Relaxed surfaces of TeO2 (P41212)

Miller indices refer to the conventional cell with roughly a = 4.8 Å, c = 7.6 Å. A slab's termination, or an adsorbate's site, needn't be the most stable one. Unless it was free, the lattice is the bulk crystal's, which may come from another functional.

A (101) slab (32 O and 16 Te atoms), relaxed in r2SCAN with the first 20 atoms held:
48
Lattice="-9.6892 0 0 -4.8446 -9.1008 0 0 0 21.1914" pbc="T T F"
Te -9.834 -5.763 7.697
Te -4.99 -5.763 7.697
O -10.958 -4.282 8.005
O -6.114 -4.282 8.005
O -11.439 -6.884 8.525
O -6.594 -6.884 8.525
O -7.94 -2.395 8.624
O -3.095 -2.395 8.624
Te -11.966 -8.683 8.722
Te -7.122 -8.683 8.722
Te -9.544 -2.656 9.993
Te -4.7 -2.656 9.993
O -10.362 -8.943 10.092
O -5.517 -8.943 10.092
O -9.017 -4.455 10.19
O -4.172 -4.455 10.19
O -13.381 -7.057 10.711
O -8.536 -7.057 10.711
Te -12.257 -5.576 11.019
Te -7.412 -5.576 11.019
Te -14.447 -8.942 6.039
Te -9.602 -8.944 6.039
O -8.824 -1.613 6.005
O -3.981 -1.615 6.006
O -10.254 -6.723 6.137
O -5.41 -6.723 6.137
O -8.682 -4.409 6.534
O -3.835 -4.411 6.535
Te -7.511 -3.01 6.869
Te -2.665 -3.011 6.87
O -13.018 -8.241 7.005
O -8.174 -8.242 7.004
O -5.84 -0.447 7.547
O -0.995 -0.447 7.548
O -8.224 -1.809 11.13
O -3.38 -1.808 11.13
O -10.537 -3.033 11.767
O -5.692 -3.034 11.767
Te -9.987 -8.354 11.873
Te -5.143 -8.354 11.873
O -11.099 -6.894 12.193
O -6.254 -6.893 12.193
O -7.788 -4.529 12.569
O -2.944 -4.528 12.569
Te -7.196 -2.41 12.672
Te -2.352 -2.41 12.672
O -6.481 -0.571 12.681
O -1.638 -0.569 12.681

A (101) slab with H added as an adsorbate (1 H, 32 O and 16 Te atoms, net moment 1 μB), relaxed in r2SCAN with the first 16 atoms held:
49
Lattice="-9.6892 0 0 -4.8446 -9.1008 0 0 0 21.1914" pbc="T T F"
Te -14.447 -8.942 6.042
Te -9.602 -8.944 6.041
O -8.824 -1.613 6.008
O -3.981 -1.615 6.009
O -10.254 -6.723 6.14
O -5.41 -6.723 6.14
O -8.682 -4.409 6.536
O -3.835 -4.411 6.537
Te -7.511 -3.01 6.872
Te -2.665 -3.011 6.873
O -13.018 -8.241 7.008
O -8.174 -8.242 7.007
O -5.84 -0.447 7.55
O -0.995 -0.447 7.55
Te -9.834 -5.763 7.7
Te -4.99 -5.763 7.7
O -11.083 -4.358 7.934
O -6.256 -4.386 7.904
O -7.972 -2.319 8.575
O -3.056 -2.261 8.563
Te -11.965 -8.701 8.746
Te -7.117 -8.697 8.746
O -11.42 -6.937 8.72
O -6.563 -6.941 8.715
O -9.013 -4.458 9.983
Te -9.615 -2.703 9.96
Te -4.621 -2.634 10.013
O -3.919 -4.378 10.062
O -5.517 -9.05 10.231
O -5.611 -0.006 10.184
O -4.015 -6.839 10.763
O -8.863 -6.966 10.886
Te -12.234 -5.59 11.046
Te -7.554 -5.643 11.028
O -3.546 -1.738 11.235
O -8.398 -1.931 11.256
O -10.846 -3.256 11.508
O -5.867 -3.285 11.615
Te -4.979 -8.194 11.821
Te -10.111 -8.501 11.948
O -11.454 -7.215 12.17
O -6.447 -7.108 12.189
O -7.994 -4.632 12.563
O -3.004 -4.777 12.678
Te -7.234 -2.602 12.678
O -6.482 -0.782 12.737
H -2.376 -0.259 12.839
O -1.577 -0.799 12.942
Te -2.282 -2.788 12.982

A (101) slab with H added as an adsorbate (1 H, 32 O and 16 Te atoms, net moment 1 μB), relaxed in r2SCAN with the first 16 atoms held:
49
Lattice="-9.6892 0 0 -4.8446 -9.1008 0 0 0 21.1914" pbc="T T F"
Te -14.447 -8.942 6.042
Te -9.602 -8.944 6.041
O -8.824 -1.613 6.008
O -3.981 -1.615 6.009
O -10.254 -6.723 6.14
O -5.41 -6.723 6.14
O -8.682 -4.409 6.536
O -3.835 -4.411 6.537
Te -7.511 -3.01 6.872
Te -2.665 -3.011 6.873
O -13.018 -8.241 7.008
O -8.174 -8.242 7.007
O -5.84 -0.447 7.55
O -0.995 -0.447 7.55
Te -9.834 -5.763 7.7
Te -4.99 -5.763 7.7
O -6.248 -4.383 7.913
O -11.077 -4.346 7.918
O -7.926 -2.294 8.572
O -3.097 -2.299 8.58
Te -11.98 -8.679 8.747
O -11.412 -6.927 8.718
O -6.546 -6.945 8.719
Te -7.101 -8.701 8.767
Te -9.557 -2.724 9.944
Te -4.725 -2.499 9.906
O -8.919 -4.46 9.954
O -3.937 -4.271 10.09
O -5.563 -9.055 10.242
O -5.695 -0.001 10.234
H -4.529 -4.848 10.608
O -8.942 -6.986 10.863
O -3.895 -6.721 11.108
Te -7.553 -5.752 11.069
O -3.703 -1.581 11.134
O -8.367 -1.929 11.273
Te -11.937 -5.898 11.402
O -10.8 -3.248 11.45
O -5.907 -3.346 11.487
Te -9.908 -8.713 11.982
Te -5.255 -8.496 12.039
O -6.61 -7.215 12.256
O -11.243 -7.391 12.464
O -7.996 -4.687 12.571
Te -7.204 -2.677 12.653
O -6.305 -0.932 12.784
O -2.671 -4.809 12.894
O -1.447 -0.82 12.864
Te -2.092 -2.748 12.988

A (101) slab with H added as an adsorbate (1 H, 32 O and 16 Te atoms, net moment 1 μB), relaxed in r2SCAN with the first 16 atoms held:
49
Lattice="-9.6892 0 0 -4.8446 -9.1008 0 0 0 21.1914" pbc="T T F"
Te -14.447 -8.942 6.042
Te -9.602 -8.944 6.041
O -8.824 -1.613 6.008
O -3.981 -1.615 6.009
O -10.254 -6.723 6.14
O -5.41 -6.723 6.14
O -8.682 -4.409 6.536
O -3.835 -4.411 6.537
Te -7.511 -3.01 6.872
Te -2.665 -3.011 6.873
O -13.018 -8.241 7.008
O -8.174 -8.242 7.007
O -5.84 -0.447 7.55
O -0.995 -0.447 7.55
Te -9.834 -5.763 7.7
Te -4.99 -5.763 7.7
O -11.086 -4.359 7.92
O -6.254 -4.383 7.9
O -7.988 -2.378 8.591
O -3.084 -2.312 8.584
O -11.402 -6.92 8.732
O -6.545 -6.937 8.713
Te -11.959 -8.691 8.761
Te -7.115 -8.691 8.758
O -9.14 -4.504 10.037
Te -9.597 -2.715 9.956
Te -4.58 -2.666 10.049
O -10.435 -9.072 10.173
O -5.551 -9.054 10.214
O -3.92 -4.424 10.172
O -3.79 -7.083 10.567
O -8.662 -7.03 10.871
Te -12.213 -5.744 11.046
Te -7.487 -5.594 10.959
O -8.298 -1.98 11.206
O -3.53 -1.65 11.195
O -10.828 -3.106 11.605
Te -5.035 -8.228 11.831
O -5.718 -3.305 11.794
Te -10.028 -8.556 11.95
O -6.164 -6.769 12.091
O -11.292 -7.175 12.205
H -4.194 -4.801 12.5
O -7.941 -4.601 12.524
O -3.346 -5.226 12.723
Te -7.205 -2.623 12.701
O -6.452 -0.778 12.712
O -1.69 -0.309 12.775
Te -2.027 -2.15 12.985

A (101) slab (32 O and 16 Te atoms), relaxed in r2SCAN with the first 16 atoms held:
48
Lattice="-9.6892 0 0 -4.8446 -9.1008 0 0 0 21.1914" pbc="T T F"
Te -14.447 -8.942 6.042
Te -9.602 -8.944 6.041
O -8.824 -1.613 6.008
O -3.981 -1.615 6.009
O -10.254 -6.723 6.14
O -5.41 -6.723 6.14
O -8.682 -4.409 6.536
O -3.835 -4.411 6.537
Te -7.511 -3.01 6.872
Te -2.665 -3.011 6.873
O -13.018 -8.241 7.008
O -8.174 -8.242 7.007
O -5.84 -0.447 7.55
O -0.995 -0.447 7.55
Te -9.834 -5.763 7.7
Te -4.99 -5.763 7.7
O -11.077 -4.348 7.921
O -6.233 -4.348 7.919
O -7.949 -2.294 8.572
O -3.102 -2.295 8.573
O -11.422 -6.921 8.703
O -6.577 -6.921 8.704
Te -11.955 -8.683 8.754
Te -7.11 -8.683 8.754
Te -9.549 -2.696 9.935
Te -4.704 -2.695 9.934
O -8.942 -4.433 9.96
O -4.099 -4.434 9.958
O -10.423 -9.044 10.219
O -5.581 -9.046 10.219
O -8.886 -6.913 10.871
O -4.038 -6.914 10.875
Te -12.346 -5.648 11.078
Te -7.499 -5.646 11.083
O -8.315 -1.854 11.178
O -3.469 -1.859 11.178
O -10.662 -3.203 11.62
O -5.821 -3.203 11.617
Te -10.049 -8.364 11.953
Te -5.214 -8.375 11.959
O -11.384 -7.083 12.254
O -6.545 -7.089 12.255
O -7.943 -4.589 12.568
O -3.097 -4.582 12.564
Te -7.211 -2.489 12.655
Te -2.368 -2.5 12.655
O -6.438 -0.717 12.752
O -1.596 -0.72 12.751

A (101) slab with CO added as an adsorbate (1 C, 33 O and 16 Te atoms), relaxed in r2SCAN with the first 24 atoms held:
50
Lattice="-9.6892 0 0 -4.8446 -9.1008 0 0 0 21.1914" pbc="T T F"
Te -9.611 -8.934 6.029
Te -4.766 -8.934 6.029
O -8.858 -1.636 6.008
O -4.013 -1.636 6.008
O -10.232 -6.769 6.13
O -5.387 -6.769 6.13
O -8.681 -4.424 6.517
O -3.836 -4.424 6.517
Te -7.535 -2.998 6.845
Te -2.69 -2.998 6.845
O -12.995 -8.265 6.973
O -8.151 -8.265 6.973
O -5.827 -0.44 7.549
O -0.982 -0.44 7.549
Te -9.834 -5.763 7.685
Te -4.99 -5.763 7.685
O -10.958 -4.282 7.993
O -6.114 -4.282 7.993
O -11.439 -6.884 8.513
O -6.594 -6.884 8.513
O -7.94 -2.395 8.612
O -3.095 -2.395 8.612
Te -11.966 -8.683 8.71
Te -7.122 -8.683 8.71
Te -4.73 -2.759 9.921
Te -9.579 -2.748 9.921
O -8.972 -4.485 10.003
O -4.107 -4.488 10.006
O -10.466 -9.004 10.173
O -5.621 -9.001 10.176
O -8.843 -6.973 10.858
O -3.986 -6.979 10.863
Te -12.326 -5.668 11.092
Te -7.499 -5.661 11.069
O -8.37 -1.892 11.191
O -3.533 -1.881 11.189
O -5.873 -3.261 11.589
O -10.728 -3.243 11.584
Te -10.051 -8.398 11.927
Te -5.199 -8.379 11.925
O -11.347 -7.094 12.277
O -6.508 -7.082 12.253
O -7.96 -4.635 12.568
O -3.112 -4.648 12.582
Te -7.236 -2.522 12.643
Te -2.394 -2.496 12.643
O -6.434 -0.76 12.708
O -1.606 -0.743 12.719
C -4.752 -6.182 14.581
O -5.142 -5.228 15.038

A (101) slab with CO added as an adsorbate (1 C, 33 O and 16 Te atoms), relaxed in r2SCAN with the first 24 atoms held:
50
Lattice="-9.6892 0 0 -4.8446 -9.1008 0 0 0 21.1914" pbc="T T F"
Te -9.611 -8.934 6.029
Te -4.766 -8.934 6.029
O -8.858 -1.636 6.008
O -4.013 -1.636 6.008
O -10.232 -6.769 6.13
O -5.387 -6.769 6.13
O -8.681 -4.424 6.517
O -3.836 -4.424 6.517
Te -7.535 -2.998 6.845
Te -2.69 -2.998 6.845
O -12.995 -8.265 6.973
O -8.151 -8.265 6.973
O -5.827 -0.44 7.549
O -0.982 -0.44 7.549
Te -9.834 -5.763 7.685
Te -4.99 -5.763 7.685
O -10.958 -4.282 7.993
O -6.114 -4.282 7.993
O -11.439 -6.884 8.513
O -6.594 -6.884 8.513
O -7.94 -2.395 8.612
O -3.095 -2.395 8.612
Te -11.966 -8.683 8.71
Te -7.122 -8.683 8.71
Te -9.628 -2.729 9.861
O -9.06 -4.472 10.018
Te -4.703 -2.68 9.971
O -10.417 -9.025 10.1
O -5.622 -8.983 10.19
O -4.101 -4.411 10.27
O -3.797 -7.098 10.731
O -8.694 -6.973 10.81
Te -12.218 -5.67 11.099
Te -7.467 -5.552 11.054
O -8.45 -1.841 11.125
O -3.472 -1.692 11.098
O -10.844 -3.191 11.53
O -5.82 -2.925 11.728
Te -5.066 -8.244 11.845
Te -10.209 -8.141 11.814
O -6.308 -6.901 12.178
O -7.962 -4.588 12.556
Te -7.313 -2.255 12.64
Te -2.402 -2.287 12.603
O -6.824 -0.423 12.653
O -2.912 -5.145 12.788
O -1.548 -0.672 12.831
O -9.966 -6.13 14.296
C -10.073 -4.98 14.375
O -10.182 -3.829 14.514

A (101) slab (32 O and 16 Te atoms), relaxed in r2SCAN with the first 24 atoms held:
48
Lattice="-9.6892 0 0 -4.8446 -9.1008 0 0 0 21.1914" pbc="T T F"
Te -9.611 -8.934 6.029
Te -4.766 -8.934 6.029
O -8.858 -1.636 6.008
O -4.013 -1.636 6.008
O -10.232 -6.769 6.13
O -5.387 -6.769 6.13
O -8.681 -4.424 6.517
O -3.836 -4.424 6.517
Te -7.535 -2.998 6.845
Te -2.69 -2.998 6.845
O -12.995 -8.265 6.973
O -8.151 -8.265 6.973
O -5.827 -0.44 7.549
O -0.982 -0.44 7.549
Te -9.834 -5.763 7.685
Te -4.99 -5.763 7.685
O -10.958 -4.282 7.993
O -6.114 -4.282 7.993
O -11.439 -6.884 8.513
O -6.594 -6.884 8.513
O -7.94 -2.395 8.612
O -3.095 -2.395 8.612
Te -11.966 -8.683 8.71
Te -7.122 -8.683 8.71
Te -9.577 -2.758 9.919
Te -4.732 -2.758 9.92
O -8.959 -4.489 10.002
O -4.112 -4.489 10.002
O -10.464 -9.001 10.174
O -5.621 -9.002 10.175
O -8.835 -6.978 10.868
O -3.989 -6.98 10.864
Te -12.333 -5.669 11.086
Te -7.49 -5.668 11.084
O -8.377 -1.892 11.192
O -3.533 -1.889 11.191
O -10.727 -3.258 11.581
O -5.88 -3.259 11.582
Te -10.053 -8.396 11.929
Te -5.206 -8.393 11.928
O -11.348 -7.091 12.276
O -6.5 -7.087 12.274
O -7.961 -4.637 12.575
O -3.117 -4.64 12.576
Te -7.24 -2.521 12.641
Te -2.396 -2.518 12.641
O -6.441 -0.758 12.708
O -1.597 -0.757 12.709

A (101) slab with H2O added as an adsorbate (2 H, 33 O and 16 Te atoms), relaxed in r2SCAN with the first 16 atoms held:
51
Lattice="-9.6892 0 0 -4.8446 -9.1008 0 0 0 21.1914" pbc="T T F"
Te -14.447 -8.942 6.042
Te -9.602 -8.944 6.041
O -8.824 -1.613 6.008
O -3.981 -1.615 6.009
O -10.254 -6.723 6.14
O -5.41 -6.723 6.14
O -8.682 -4.409 6.536
O -3.835 -4.411 6.537
Te -7.511 -3.01 6.872
Te -2.665 -3.011 6.873
O -13.018 -8.241 7.008
O -8.174 -8.242 7.007
O -5.84 -0.447 7.55
O -0.995 -0.447 7.55
Te -9.834 -5.763 7.7
Te -4.99 -5.763 7.7
O -11.067 -4.336 7.935
O -6.227 -4.343 7.912
O -7.944 -2.28 8.576
O -3.089 -2.244 8.557
Te -7.105 -8.686 8.74
O -11.418 -6.91 8.696
O -6.601 -6.915 8.701
Te -11.907 -8.687 8.795
O -4.085 -4.362 9.858
Te -4.712 -2.632 9.894
O -8.891 -4.39 9.954
Te -9.548 -2.667 9.951
O -10.383 -9.03 10.182
O -5.576 -9.043 10.23
Te -12.609 -5.694 11.037
O -4.581 -6.597 11.055
O -9.412 -6.635 11.225
Te -7.73 -5.711 11.174
O -3.466 -1.918 11.188
O -8.332 -1.84 11.235
O -5.876 -3.278 11.498
O -10.682 -3.287 11.575
O -11.939 -7.479 11.902
Te -10.23 -8.301 12.011
Te -5.355 -8.333 11.98
H -8.73 -8.992 12.169
O -6.948 -7.34 12.21
O -7.949 -4.553 12.636
O -3.122 -4.63 12.572
Te -2.357 -2.574 12.649
Te -7.165 -2.533 12.63
O -6.254 -0.801 12.752
O -1.552 -0.822 12.751
O -9.999 -7.606 13.8
H -10.772 -7.079 14.037

A (101) slab with H2O added as an adsorbate (2 H, 33 O and 16 Te atoms), relaxed in r2SCAN with the first 16 atoms held:
51
Lattice="-9.6892 0 0 -4.8446 -9.1008 0 0 0 21.1914" pbc="T T F"
Te -14.447 -8.942 6.042
Te -9.602 -8.944 6.041
O -8.824 -1.613 6.008
O -3.981 -1.615 6.009
O -10.254 -6.723 6.14
O -5.41 -6.723 6.14
O -8.682 -4.409 6.536
O -3.835 -4.411 6.537
Te -7.511 -3.01 6.872
Te -2.665 -3.011 6.873
O -13.018 -8.241 7.008
O -8.174 -8.242 7.007
O -5.84 -0.447 7.55
O -0.995 -0.447 7.55
Te -9.834 -5.763 7.7
Te -4.99 -5.763 7.7
O -6.233 -4.343 7.913
O -11.05 -4.333 7.95
O -3.144 -2.357 8.588
O -7.96 -2.244 8.56
O -11.425 -6.913 8.674
Te -11.958 -8.678 8.758
Te -7.086 -8.701 8.769
O -6.603 -6.923 8.756
O -8.675 -4.348 9.908
O -4.229 -4.495 9.966
Te -9.517 -2.666 9.955
Te -4.709 -2.733 10.017
O -0.662 -0.039 10.195
O -10.581 -8.928 10.364
O -4.249 -6.89 10.8
Te -12.451 -5.722 11.071
O -8.13 -8.704 11.217
Te -7.769 -5.591 11.184
O -8.327 -1.84 11.227
O -9.43 -6.455 11.31
O -3.373 -2.117 11.299
H -3.172 -0.582 11.28
O -10.587 -3.477 11.54
O -5.892 -3.228 11.655
Te -5.025 -8.431 11.922
H -7.489 -8.262 11.878
Te -10.244 -8.234 12.114
O -11.832 -7.184 12.293
O -6.467 -7.347 12.4
O -3.136 -4.643 12.563
O -8.012 -4.508 12.674
Te -2.154 -2.735 12.735
Te -7.237 -2.479 12.739
O -1.325 -1.011 12.72
O -6.452 -0.752 12.862

A (101) slab with H2O added as an adsorbate (2 H, 33 O and 16 Te atoms), relaxed in r2SCAN with the first 16 atoms held:
51
Lattice="-9.6892 0 0 -4.8446 -9.1008 0 0 0 21.1914" pbc="T T F"
Te -14.447 -8.942 6.042
Te -9.602 -8.944 6.041
O -8.824 -1.613 6.008
O -3.981 -1.615 6.009
O -10.254 -6.723 6.14
O -5.41 -6.723 6.14
O -8.682 -4.409 6.536
O -3.835 -4.411 6.537
Te -7.511 -3.01 6.872
Te -2.665 -3.011 6.873
O -13.018 -8.241 7.008
O -8.174 -8.242 7.007
O -5.84 -0.447 7.55
O -0.995 -0.447 7.55
Te -9.834 -5.763 7.7
Te -4.99 -5.763 7.7
O -11.079 -4.356 7.911
O -6.236 -4.353 7.926
O -7.953 -2.322 8.586
O -3.072 -2.288 8.572
Te -7.124 -8.691 8.743
O -11.41 -6.921 8.723
O -6.568 -6.935 8.703
Te -11.954 -8.681 8.758
Te -4.739 -2.702 9.887
O -9.013 -4.442 10.017
O -4.071 -4.419 9.968
Te -9.562 -2.68 9.955
O -10.445 -9.086 10.213
O -5.612 -9.077 10.235
O -4.044 -6.972 10.786
O -8.88 -6.967 10.855
Te -7.541 -5.65 11.046
Te -12.38 -5.66 11.144
O -3.593 -1.815 11.2
O -8.396 -1.872 11.252
O -5.984 -3.255 11.409
O -10.814 -3.192 11.597
Te -10.049 -8.417 11.948
Te -5.148 -8.313 11.903
O -11.438 -7.192 12.237
O -6.462 -7.028 12.241
O -7.965 -4.683 12.59
O -3.277 -4.773 12.653
Te -7.184 -2.561 12.686
Te -2.422 -2.363 12.654
O -6.33 -0.83 12.765
O -1.666 -0.658 12.794
H -4.8 -4.378 13.502
H -6.183 -4.81 14.017
O -5.56 -4.071 14.053

A (101) slab with NH3 added as an adsorbate (3 H, 1 N, 32 O and 16 Te atoms), relaxed in r2SCAN with the first 16 atoms held:
52
Lattice="-9.6892 0 0 -4.8446 -9.1008 0 0 0 21.1914" pbc="T T F"
Te -14.447 -8.942 6.042
Te -9.602 -8.944 6.041
O -8.824 -1.613 6.008
O -3.981 -1.615 6.009
O -10.254 -6.723 6.14
O -5.41 -6.723 6.14
O -8.682 -4.409 6.536
O -3.835 -4.411 6.537
Te -7.511 -3.01 6.872
Te -2.665 -3.011 6.873
O -13.018 -8.241 7.008
O -8.174 -8.242 7.007
O -5.84 -0.447 7.55
O -0.995 -0.447 7.55
Te -9.834 -5.763 7.7
Te -4.99 -5.763 7.7
O -11.083 -4.363 7.908
O -6.234 -4.351 7.93
O -7.943 -2.308 8.58
O -3.088 -2.302 8.573
Te -7.124 -8.688 8.744
O -11.405 -6.927 8.725
O -6.569 -6.932 8.703
Te -11.955 -8.684 8.757
Te -9.541 -2.661 9.944
Te -4.752 -2.713 9.908
O -8.978 -4.422 10.022
O -4.087 -4.431 9.998
O -10.446 -9.095 10.23
O -5.619 -9.076 10.232
O -4.038 -6.976 10.8
O -8.894 -6.955 10.867
Te -12.368 -5.666 11.147
Te -7.54 -5.641 11.073
O -8.382 -1.819 11.206
O -3.588 -1.83 11.21
O -6.014 -3.256 11.427
O -10.786 -3.19 11.597
Te -10.024 -8.405 11.947
Te -5.145 -8.325 11.903
O -11.429 -7.199 12.247
O -6.462 -7.05 12.252
O -7.969 -4.702 12.624
O -3.231 -4.769 12.664
Te -7.204 -2.529 12.71
Te -2.403 -2.381 12.65
O -6.28 -0.845 12.821
O -1.656 -0.671 12.804
H -4.853 -4.229 13.559
N -5.652 -3.896 14.115
H -6.269 -4.694 14.242
H -5.326 -3.578 15.019
